Computed properties of MgGa4O7 (C2/c)

The starting structure is a guess, made by putting other elements into another crystal's structure, and relaxing or resizing it with learned potentials.

Method
Structure relaxed by r2SCAN in our DFT code. Also run on that structure: the hybrid HSE06 (our DFT code). Relaxed separately: PBEsol (our DFT code).

Computing times, on virtual CPUs of a shared AMD EPYC server
Method | k-points | One run
r2SCAN (our DFT code) | 3×3×4 | 59 s on 1 CPU
PBEsol (our DFT code) | 3×3×4 | 38 s on 1 CPU
r2SCAN+D3(BJ)-ATM (our DFT code) | 3×3×4 | 31 s on 1 CPU
TASK (VASP) | 3×3×4 | not given
HSE06 (our DFT code) | 2×2×2 | 63 s on 1 CPU
DD-r2SCANH (our DFT code) | 2×2×2 | 49 s on 2 CPUs
HSE06+BSE (VASP) | 3×3×5 | not given
One run is the wall time to compute the 24-atom cell from scratch, at fixed geometry with those k-points, plus any analysis of its bands, orbitals and charges, which differs between methods. One run of DD-r2SCANH (our DFT code) leaves out the run for its permittivity. The time of a method with +BSE in its name includes its semilocal bands and screening, but not the run whose gap it borrows.

Structure
data_MgGa4O7
_symmetry_space_group_name_H-M 'C2/c'
_symmetry_Int_Tables_number 15
_cell_length_a 12.581
_cell_length_b 8.856
_cell_length_c 5.471
_cell_angle_alpha 90
_cell_angle_beta 104.97
_cell_angle_gamma 90
loop_
_atom_site_label
_atom_site_fract_x
_atom_site_fract_y
_atom_site_fract_z
O1 0 0.4541 0.25
O2 0.1014 0.2414 0.6141
O3 0.1053 0.0849 0.1303
O4 0.1994 0.4363 0.0553
Mg1 0 0.2194 0.25
Ga1 0.3788 0.0641 0.2867
Ga2 0.3534 0.4164 0.168

Mg has 5 O at 2.01 to 2.08 Å; Ga has 4 O at 1.80 to 1.88 Å.

Properties
Property | r2SCAN | HSE06 | PBEsol
Band gap (eV) | 3.36 | 4.51 | 2.63
Formation energy (eV/atom) | −2.224 | n/a | −2.060
Volume per atom (Å³) | 12.27 | n/a | 12.32
Mean static permittivity | 13.5 | n/a | 22.2
Bulk modulus (GPa) | n/a | n/a | 119
Harmonic-mean electron mass (m_e) | 0.326 | n/a | 0.303

In r2SCAN the gap is direct; the valence edge is mainly O p; the conduction edge is mainly Ga s and O s. The hybrid DD-r2SCANH in our DFT code disagrees on the band gap, giving 6.19 eV. The tight-binding model GFN1-xTB disagrees on the volume per atom, giving 13.26 Å³. Excitons were added by the Bethe-Salpeter equation (HSE06+BSE, in VASP), on PBEsol bands moved rigidly to the gap of HSE06. The equation's k-mesh and limited bands can put its refractive index 5% off, or 10% near the absorption edge. HSE06's gap is often 1 to 3 eV too narrow in a wide-gap crystal, and about 1 eV in a thin film, which puts the excitons too low by as much, and an index up to 15% too high. In HSE06+BSE, the mean refractive index at 589 nm is 1.90.

Stability
At 0 K, r2SCAN finds no imaginary vibration at the zone centre.